Relaxed structures: amorphous Zr70Al22Si8

A learned potential made each cell by melting and quenching, and DFT then relaxed it at 0 K.

A cell of the glass, with its volume free (22 Al, 8 Si and 70 Zr atoms), relaxed in r2SCAN:
100
Lattice="12.801 0 0 0 12.801 0 0 0 12.801" pbc="T T T"
Zr 0.481 3.647 0.001
Zr 11.884 12.301 0.044
Zr 5.363 7.092 0.136
Zr 7.893 2.523 0.185
Zr 4.137 1.786 0.347
Si 0.273 9.932 0.493
Al 10.861 2.233 0.862
Zr 7.555 5.28 1.114
Zr 10.372 5.243 1.261
Si 8.366 7.84 1.314
Zr 11.156 8.268 1.379
Al 6.735 9.943 1.438
Zr 2.177 11.613 1.547
Al 0.503 6.037 1.603
Zr 0.891 1.35 1.866
Al 4.937 12.243 1.908
Zr 9.045 0.074 1.98
Zr 5.009 4.241 2.006
Zr 3.294 6.69 2.154
Al 2.188 3.919 2.514
Zr 6.48 1.676 2.635
Zr 1.127 8.565 2.78
Zr 12.027 11.016 2.879
Zr 4.174 9.737 2.963
Zr 9.086 3.197 3.117
Zr 12.15 3.86 3.064
Zr 9.038 9.673 3.122
Al 3.641 1.849 3.222
Zr 6.286 7.524 3.212
Si 11.687 6.577 3.495
Zr 11.348 0.952 3.941
Zr 6.94 11.578 3.914
Al 6.769 4.634 4.046
Zr 9.035 6.428 3.998
Al 1.299 12.582 4.171
Zr 1.257 5.861 4.527
Al 3.571 7.562 4.828
Zr 11.504 8.956 4.82
Zr 4.256 12.37 4.827
Al 8.418 1.174 5.076
Zr 1.406 2.441 5.106
Zr 1.944 10.034 5.117
Al 9.776 11.561 5.129
Zr 3.824 4.645 5.206
Zr 5.63 2.246 5.592
Zr 11.165 3.232 5.675
Zr 5.231 9.633 5.805
Zr 8.603 8.848 6.045
Zr 6.216 6.462 6.142
Zr 8.34 3.995 6.357
Zr 11.268 6.153 6.447
Si 2.212 12.778 6.525
Al 1.027 7.775 6.558
Zr 12.441 11.878 6.608
Zr 7.155 11.624 6.953
Zr 1.427 4.909 7.346
Zr 10.141 0.895 7.547
Al 3.061 2.56 7.476
Si 9.772 10.985 7.604
Zr 3.788 7.529 7.714
Zr 11.431 8.861 7.732
Al 0.058 2.238 7.758
Al 7.411 1.71 7.888
Si 6.596 8.574 7.863
Zr 2.819 10.433 7.858
Zr 4.602 0.28 7.997
Zr 5.423 4.152 8.18
Zr 8.508 6.362 8.262
Zr 10.477 3.817 8.481
Si 0.348 10.428 8.965
Zr 1.519 0.239 9.14
Zr 1.031 7.668 9.412
Zr 8.783 9.197 9.448
Al 11.045 6.576 9.467
Zr 5.309 10.365 9.53
Zr 7.872 12.077 9.582
Al 7.865 3.882 9.726
Zr 11.017 11.727 9.906
Zr 0.391 4.419 9.977
Zr 3.291 5.656 9.965
Zr 6.048 7.021 10.023
Zr 5.949 1.613 10.383
Si 3.522 8.457 10.372
Zr 3.009 2.711 10.452
Zr 12.079 1.794 10.643
Zr 9.241 1.202 10.954
Zr 11.692 9.056 11.038
Al 3.964 12.513 11.023
Zr 1.769 10.608 11.127
Zr 10.27 4.129 11.361
Zr 5.661 4.268 11.54
Zr 8.929 6.975 11.57
Al 6.967 9.359 11.651
Al 12.085 6.367 11.942
Al 1.631 0.688 12.042
Zr 1.792 7.763 12.491
Zr 6.772 12.329 12.526
Zr 9.418 10.368 12.597
Al 3.115 4.839 12.724
Zr 4.272 9.99 12.71

A cell of the glass, with its volume free (22 Al, 8 Si and 70 Zr atoms), relaxed in r2SCAN:
100
Lattice="12.7775 0 0 0 12.7775 0 0 0 12.7775" pbc="T T T"
Al 12.593 4.587 0.078
Zr 6.196 11.529 0.521
Zr 7.49 1.938 0.575
Zr 4.256 1.262 0.676
Zr 7.096 5.441 0.721
Al 2.959 11.384 0.671
Zr 1.886 6.619 0.761
Zr 9.752 4.454 0.883
Zr 6.58 8.435 1.018
Al 0.859 9.283 1.123
Zr 8.946 9.482 1.223
Si 12.003 0.782 1.34
Zr 11.084 7.075 1.253
Si 5.402 3.377 1.771
Zr 3.952 9.058 1.888
Si 8.4 12.098 1.915
Zr 2.543 3.826 2.01
Zr 11.283 11.079 2.098
Zr 1.774 0.78 2.347
Zr 9.692 1.708 2.469
Zr 12.367 3.171 2.494
Zr 4.655 5.884 2.508
Al 4.329 12.089 3.084
Zr 8.039 6.875 3.328
Zr 12.638 5.801 3.433
Zr 1.423 10.89 3.383
Zr 6.893 0.788 3.6
Zr 7.324 3.828 3.554
Zr 12.188 8.602 3.62
Al 10.044 4.419 3.747
Zr 2.347 7.777 3.697
Zr 6.8 10.442 3.684
Zr 4.187 2.229 4.005
Al 9.593 9.461 4.07
Al 9.467 12.188 4.245
Zr 12.147 0.677 4.3
Al 5.358 7.9 4.445
Si 1.451 2.435 4.582
Si 11.66 10.904 4.824
Al 3.736 10.128 4.997
Zr 2.174 4.975 5.131
Zr 9.484 1.904 5.538
Zr 5.018 4.972 5.519
Zr 10.093 6.676 5.463
Zr 2.316 0.024 5.699
Al 7.963 8.563 5.712
Si 6.257 2.457 5.841
Zr 12 4.124 5.859
Zr 5.381 12.438 5.996
Al 0.242 7.1 6.073
Zr 0.98 10.238 6.372
Zr 8.357 4.291 6.456
Zr 8.172 11.244 6.584
Zr 3.256 7.701 6.707
Al 5.747 9.598 6.699
Zr 3.363 2.652 6.941
Zr 10.787 9.316 6.914
Zr 6.492 6.628 7.015
Zr 0.263 1.89 7.148
Zr 11.04 12.446 7.066
Zr 7.511 1.093 7.95
Zr 1.172 5.252 8.277
Zr 11.097 6.194 8.285
Zr 3.368 10.437 8.407
Al 4.513 0.504 8.501
Zr 10.166 2.973 8.493
Zr 3.963 5.397 8.495
Zr 6.029 3.707 8.557
Zr 0.791 8.339 8.623
Zr 8.066 8.567 8.617
Si 5.102 8.348 8.819
Zr 1.603 0.062 8.929
Al 8.415 5.658 8.99
Zr 6.346 11.164 9.183
Al 12.283 10.852 9.34
Zr 9.399 11.299 9.418
Al 10.743 8.611 9.611
Al 11.497 0.605 9.848
Zr 3.237 2.612 9.983
Zr 0.109 3.086 9.987
Zr 3.068 7.338 10.435
Al 8.795 1.202 10.488
Zr 6.307 6.726 10.637
Al 10.624 4.775 10.795
Zr 5.979 1.12 10.905
Zr 7.838 3.823 11.02
Al 3.613 12.241 10.955
Zr 12.664 6.861 11.068
Al 1.978 4.83 11.244
Zr 1.732 9.887 11.167
Al 7.838 9.748 11.391
Zr 4.778 9.553 11.485
Zr 9.222 7.11 11.636
Zr 4.682 4.198 12.037
Zr 10.864 2.284 12.136
Zr 11.361 9.535 12.137
Zr 0.316 12.088 12.128
Zr 1.505 2.167 12.471
Zr 9.84 12.215 12.47
Si 4.566 6.943 12.754

A cell of the glass, with its volume free (22 Al, 8 Si and 70 Zr atoms), relaxed in r2SCAN:
100
Lattice="12.802 0 0 0 12.802 0 0 0 12.802" pbc="T T T"
Zr 3.162 12.749 0.12
Zr 10.703 2.575 0.21
Si 9.832 8.138 0.741
Zr 2.369 5.162 0.798
Al 1.685 8.017 0.762
Zr 4.671 8.841 0.777
Zr 8.638 12.647 0.783
Al 11.473 12.651 0.764
Zr 9.319 5.431 1.042
Zr 7.672 2.821 1.45
Zr 1.065 11.13 1.418
Zr 0.88 1.752 1.482
Zr 4.343 2.153 1.71
Al 12.64 4.376 1.68
Zr 5.674 5.287 1.659
Al 12.234 8.813 1.899
Si 6.922 10.571 1.923
Zr 7.647 7.979 2.435
Zr 10.027 10.501 2.415
Zr 4.36 11.569 2.557
Al 3.481 6.767 2.838
Zr 9.97 1.469 2.999
Al 2.489 9.209 3.047
Zr 6.996 0.569 3.271
Zr 0.621 6.683 3.252
Al 12.263 12.52 3.276
Zr 10.431 7.262 3.506
Zr 2.614 3.965 3.688
Zr 10.679 4.183 3.673
Al 7.954 5.415 3.672
Zr 2.171 0.459 3.796
Al 5.714 3.345 3.752
Zr 5.209 8.773 3.831
Al 12.702 2.236 4.335
Zr 0.028 10.013 4.467
Zr 7.42 10.721 4.621
Zr 4.729 0.913 5.044
Zr 5.316 5.909 5.007
Si 10.134 9.505 5.245
Zr 10.189 12.266 5.204
Zr 8.066 3.076 5.271
Zr 3.484 10.761 5.286
Zr 2.575 7.739 5.54
Zr 7.884 7.827 5.559
Al 12.065 7.696 5.815
Zr 0.058 5.015 5.857
Al 9.843 5.458 6.019
Si 2.844 5.071 6.182
Zr 0.112 12.653 6.181
Zr 1.981 2.364 6.333
Zr 7.528 0.449 6.363
Al 5.255 8.305 6.612
Zr 10.82 2.769 6.659
Zr 5.043 3.347 6.655
Si 1.418 10.173 6.902
Zr 8.694 10.569 7.34
Zr 5.734 11.012 7.379
Zr 7.214 5.504 7.462
Zr 2.947 12.601 7.479
Zr 11.575 10.314 7.625
Zr 9.967 7.642 7.821
Al 10.249 0.26 7.963
Zr 1.061 7.628 7.977
Zr 4.215 6.167 8.315
Al 5.472 1.047 8.427
Zr 1.527 4.479 8.524
Zr 0.246 1.313 8.627
Zr 8.056 2.261 8.595
Zr 3.548 9.502 8.59
Al 9.445 4.713 8.833
Zr 7.051 8.542 9
Zr 11.942 5.646 9.133
Al 5.756 3.786 9.305
Zr 0.825 10.92 9.531
Zr 3.124 2.398 9.581
Zr 10.83 2.51 9.926
Al 9.692 9.812 9.882
Zr 7.423 12.06 9.893
Al 12.028 8.352 9.994
Si 6.436 6.148 10.06
Zr 3.833 12.242 10.096
Zr 1.763 6.797 10.77
Zr 9.351 7.102 10.825
Al 4.507 7.667 10.823
Zr 10.545 12.433 10.772
Al 5.495 10.044 10.88
Al 8.417 1.515 11.407
Zr 5.548 1.92 11.432
Zr 7.842 4.211 11.37
Zr 4.284 4.803 11.448
Si 10.614 4.758 11.409
Zr 0.691 0.596 11.502
Zr 0.485 3.821 11.495
Zr 2.579 9.938 11.638
Zr 11.522 9.982 12.236
Si 2.759 2.6 12.343
Zr 8.09 9.89 12.26
Zr 6.944 7.08 12.484
Zr 5.872 12.153 12.747
Zr 12.102 6.628 12.78

A cell of the glass, with its volume free (22 Al, 8 Si and 70 Zr atoms), relaxed in r2SCAN:
100
Lattice="12.8009 0 0 0 12.8009 0 0 0 12.8009" pbc="T T T"
Zr 2.566 3.616 0.083
Zr 0.398 11.086 0.226
Si 11.026 5.748 0.278
Zr 6.334 7.246 0.329
Zr 9.505 3.279 0.421
Zr 4.134 9.457 0.469
Al 5.74 12.098 0.543
Zr 11.172 0.562 0.951
Zr 4.214 1.698 1.087
Al 1.343 0.9 1.232
Al 4.94 4.744 1.339
Al 6.816 2.638 1.44
Al 8.405 0.087 1.725
Zr 10.369 10.469 1.723
Al 0.599 4.871 1.904
Zr 12.399 7.83 1.921
Zr 7.035 9.978 1.892
Al 7.717 5.006 2.027
Zr 2.737 6.829 1.983
Zr 9.264 7.395 2.027
Si 1.838 9.506 2.191
Zr 3.42 11.809 2.478
Zr 10.659 4.728 2.922
Zr 12.463 2.375 3.13
Zr 0.212 11.575 3.168
Zr 6.045 0.495 3.272
Zr 5.742 6.659 3.316
Zr 3.13 4.199 3.441
Zr 8.62 2.431 3.574
Zr 4.3 9.276 3.592
Zr 2.439 1.465 3.887
Zr 10.435 0.071 4.023
Zr 5.971 3.751 4.082
Al 8.073 11.42 4.067
Si 11.091 7.033 4.29
Zr 10.377 9.686 4.329
Zr 0.489 5.234 4.591
Zr 0.796 8.458 4.676
Zr 7.231 8.658 4.76
Zr 8.547 5.919 4.958
Zr 3.268 6.631 5.192
Zr 2.548 11.375 5.309
Al 0.014 0.587 5.508
Zr 10.605 2.698 5.547
Zr 5.731 11.237 5.688
Zr 4.838 1.484 5.86
Al 12.532 10.728 6.029
Zr 7.991 0.671 6.198
Al 7.824 3.487 6.366
Si 2.227 1.064 6.54
Zr 3.222 3.888 6.652
Zr 5.9 5.677 6.676
Zr 10.787 8.407 6.733
Zr 4.623 8.74 6.708
Al 8.605 10.613 6.733
Zr 11.071 5.414 6.922
Zr 0.352 3.097 7.053
Al 1.104 6.045 7.175
Zr 10.696 12.352 7.493
Zr 7.77 8.017 7.603
Zr 1.695 9.081 7.576
Si 5.847 0.138 7.933
Zr 3.451 11.526 8.056
Zr 9.934 2.585 8.257
Al 3.407 6.57 8.358
Zr 0.466 12.739 8.385
Zr 8.404 5.277 8.612
Al 6.172 10.327 8.6
Zr 3.426 1.714 8.762
Al 12.042 9.879 8.781
Zr 6.718 2.475 8.927
Al 10.538 7.215 9.238
Al 4.682 4.423 9.296
Zr 8.201 12.399 9.264
Zr 0.676 7.399 9.641
Si 12.546 2.423 9.66
Zr 1.752 4.259 9.79
Zr 9.229 9.581 9.792
Zr 6.083 6.948 9.89
Zr 3.815 9.014 9.953
Zr 11.251 4.771 10.317
Zr 1.597 10.72 10.396
Zr 5.027 12.396 10.498
Si 8.737 3.532 10.649
Al 11.527 11.528 10.623
Zr 10.426 1.338 10.823
Zr 1.549 0.955 11.146
Al 4.585 2.368 11.142
Zr 6.547 9.97 11.441
Zr 8.783 6.438 11.482
Zr 3.666 6.304 11.59
Zr 7.37 1.283 11.831
Zr 6.435 4.389 11.78
Zr 11.328 8.473 11.893
Zr 0.789 5.932 12.146
Zr 9.102 11.552 12.126
Al 1.569 8.524 12.401
Al 3.129 11.982 12.52
Zr 12.454 3.069 12.571
Si 8.696 8.924 12.692

A cell of the glass, with its volume free (22 Al, 8 Si and 70 Zr atoms), relaxed in r2SCAN:
100
Lattice="12.7905 0 0 0 12.7905 0 0 0 12.7905" pbc="T T T"
Al 6.044 6.469 0.148
Al 12.18 3.069 0.195
Zr 9.98 10.173 0.237
Zr 3.172 6.042 0.273
Zr 0.738 10.722 0.339
Al 5.542 11.601 0.404
Zr 8.905 7.194 0.527
Zr 8.239 12.638 0.611
Zr 4.082 9.038 0.712
Zr 11.179 0.269 0.943
Si 6.809 2.062 1.113
Zr 4.148 1.618 1.204
Zr 1.262 1.053 1.393
Zr 9.495 2.953 1.399
Zr 5.191 4.348 1.826
Zr 11.283 5.576 1.967
Zr 0.857 7.109 1.986
Zr 1.775 4.102 2.073
Al 7.936 5.198 2.201
Zr 7.557 9.943 2.421
Zr 11.317 8.919 2.502
Zr 3.085 11.916 2.558
Si 9.831 11.334 2.681
Zr 6.102 7.565 2.751
Zr 2.037 9.346 2.979
Zr 5.9 0.089 3.064
Zr 11.996 2.398 3.123
Zr 12.544 11.805 3.243
Zr 3.428 6.377 3.34
Al 8.967 7.348 3.592
Zr 7.126 2.798 3.741
Zr 9.357 0.898 3.905
Zr 4.028 2.733 4.074
Zr 9.868 4.273 4.213
Zr 4.783 10.009 4.257
Zr 0.454 4.743 4.699
Zr 6.481 5.551 4.655
Zr 1.519 1.236 4.76
Si 12.658 9.597 4.855
Al 7.496 11.397 4.85
Zr 11.483 7.138 5.233
Zr 10.042 10.162 5.25
Zr 1.954 7.783 5.447
Al 4.039 12.638 5.451
Zr 7.365 8.618 5.764
Zr 2.058 10.806 5.789
Al 11.271 2.327 5.852
Al 4.792 7.478 5.925
Zr 6.459 0.954 6.14
Al 8.891 6.115 6.14
Si 5.711 3.563 6.159
Zr 12.065 12.276 6.19
Zr 3.229 4.995 6.269
Al 9.267 0.109 6.603
Zr 8.392 3.086 6.625
Al 3.693 2.102 6.827
Si 0.691 6.064 7.164
Zr 0.829 3.016 7.374
Zr 4.711 10.071 7.352
Al 9.97 8.127 7.503
Al 7.254 11.26 7.524
Zr 10.982 4.753 7.586
Zr 12.723 9.298 7.607
Zr 1.814 0.189 7.803
Zr 6.643 5.778 7.882
Zr 2.812 7.675 8.27
Zr 9.931 10.788 8.416
Zr 10.981 1.515 8.603
Al 6 2.879 8.674
Zr 4.811 12.776 8.737
Si 4.289 5.109 8.776
Zr 7.177 8.663 8.882
Si 12.36 11.853 8.885
Si 9.3 6.313 9.046
Zr 8.052 0.881 9.146
Al 8.648 3.776 9.396
Zr 3.028 2.414 9.545
Zr 12.084 6.957 9.518
Zr 1.992 10.628 9.6
Zr 1.925 5.3 9.819
Al 12.477 3.52 10.177
Zr 9.621 8.56 10.545
Zr 7.277 11.409 10.464
Zr 4.673 7.263 10.561
Al 12.178 9.867 10.623
Zr 4.662 10.213 10.631
Al 7.563 6.507 10.788
Zr 10.404 12.19 10.931
Zr 0.343 0.707 10.951
Al 4.717 4.302 11.162
Zr 5.705 1.442 11.325
Zr 9.876 2.036 11.442
Zr 10.327 5.153 11.421
Zr 1.704 8.133 11.431
Zr 3.123 12.643 11.722
Zr 2.234 3.042 12.095
Zr 7.453 3.95 12.091
Zr 7.018 9.101 12.186
Al 0.414 5.527 12.332
Al 11.673 7.75 12.521

A cell of the glass, with its volume free (22 Al, 8 Si and 70 Zr atoms), relaxed in r2SCAN:
100
Lattice="12.8041 0 0 0 12.8041 0 0 0 12.8041" pbc="T T T"
Si 5.541 8.178 0.039
Zr 7.133 1.05 0.135
Zr 4.588 2.232 0.067
Zr 2.215 0.678 0.181
Al 10.844 6.449 0.274
Zr 10.188 9.357 0.287
Zr 9.912 1.897 0.755
Zr 8.1 7.167 0.853
Zr 6.973 10.738 0.883
Zr 2.287 4.263 0.964
Zr 0.548 7.656 1.105
Zr 3.684 9.845 1.355
Zr 12.073 3.979 1.455
Zr 5.605 5.733 1.511
Zr 12.551 10.507 1.743
Zr 10.022 12.051 1.739
Al 12.503 0.924 1.776
Al 3.102 6.957 1.945
Zr 8.916 4.405 2.381
Zr 6.149 2.818 2.488
Al 5.945 8.501 2.45
Zr 4.945 12.659 2.462
Al 3.216 2.01 2.691
Zr 2.033 12.042 2.829
Al 7.829 0.497 2.915
Zr 9.288 9.535 3.046
Zr 10.736 6.857 3.13
Zr 1.686 9.043 3.64
Zr 3.646 4.73 3.738
Zr 0.993 5.948 3.722
Zr 10.517 1.89 3.934
Si 11.501 4.416 3.969
Zr 6.864 10.68 3.993
Zr 7.626 7.056 4.067
Zr 0.897 2.512 4.2
Zr 12.118 12.097 4.242
Zr 4.176 7.583 4.504
Al 6.411 4.639 4.648
Al 7.797 2.396 4.87
Zr 11.845 8.999 4.883
Al 6.005 0.434 5.09
Zr 4.044 10.46 5.116
Zr 3.034 0.274 5.351
Zr 4.336 2.785 5.384
Zr 9.252 4.674 5.466
Zr 9.114 12.593 5.481
Si 9.777 7.286 5.724
Al 12.018 6.202 6.022
Al 6.283 8.665 6.072
Zr 8.86 9.746 6.128
Al 11.876 3.506 6.254
Zr 1.13 10.752 6.337
Zr 1.652 7.721 6.421
Zr 1.83 4.734 6.634
Zr 5.042 5.979 6.735
Si 11.218 10.998 6.684
Zr 12.293 0.7 6.905
Al 9.707 2.198 7.2
Zr 6.491 11.382 7.213
Al 2.123 1.975 7.433
Zr 7.087 3.605 7.476
Zr 7.922 6.648 7.662
Zr 4.826 1.024 7.933
Zr 10.895 8.445 7.961
Al 4.139 3.702 8.101
Zr 4.283 8.479 8.069
Si 7.519 0.994 8.234
Zr 10.345 5.017 8.29
Zr 3.365 11.282 8.277
Zr 9.454 11.93 8.529
Zr 7.35 9.208 8.834
Zr 0.178 6.365 8.921
Zr 12.632 3.114 9.105
Zr 12.529 10.844 9.179
Zr 3.052 6.001 9.354
Al 1.86 8.914 9.429
Si 11.413 0.646 9.547
Zr 1.257 0.412 9.7
Si 8.085 4.72 9.849
Zr 5.933 2.837 10.181
Zr 9.076 1.96 10.251
Al 9.986 9.861 10.305
Zr 6.69 12.168 10.321
Zr 2.639 2.989 10.472
Zr 6.116 6.709 10.488
Al 3.959 0.331 10.587
Zr 9.368 7.057 10.567
Zr 4.733 9.818 10.822
Zr 12.409 8.401 11.209
Zr 10.441 4.162 11.477
Al 7.605 9.139 11.56
Zr 0.46 5.308 11.676
Al 4.361 4.889 11.796
Zr 1.76 10.67 11.838
Al 9.063 12.041 11.817
Al 0.034 2.388 11.948
Zr 2.917 7.547 11.908
Zr 11.899 12.185 11.944
Zr 7.394 4.191 12.455
Si 4.769 12.013 12.637
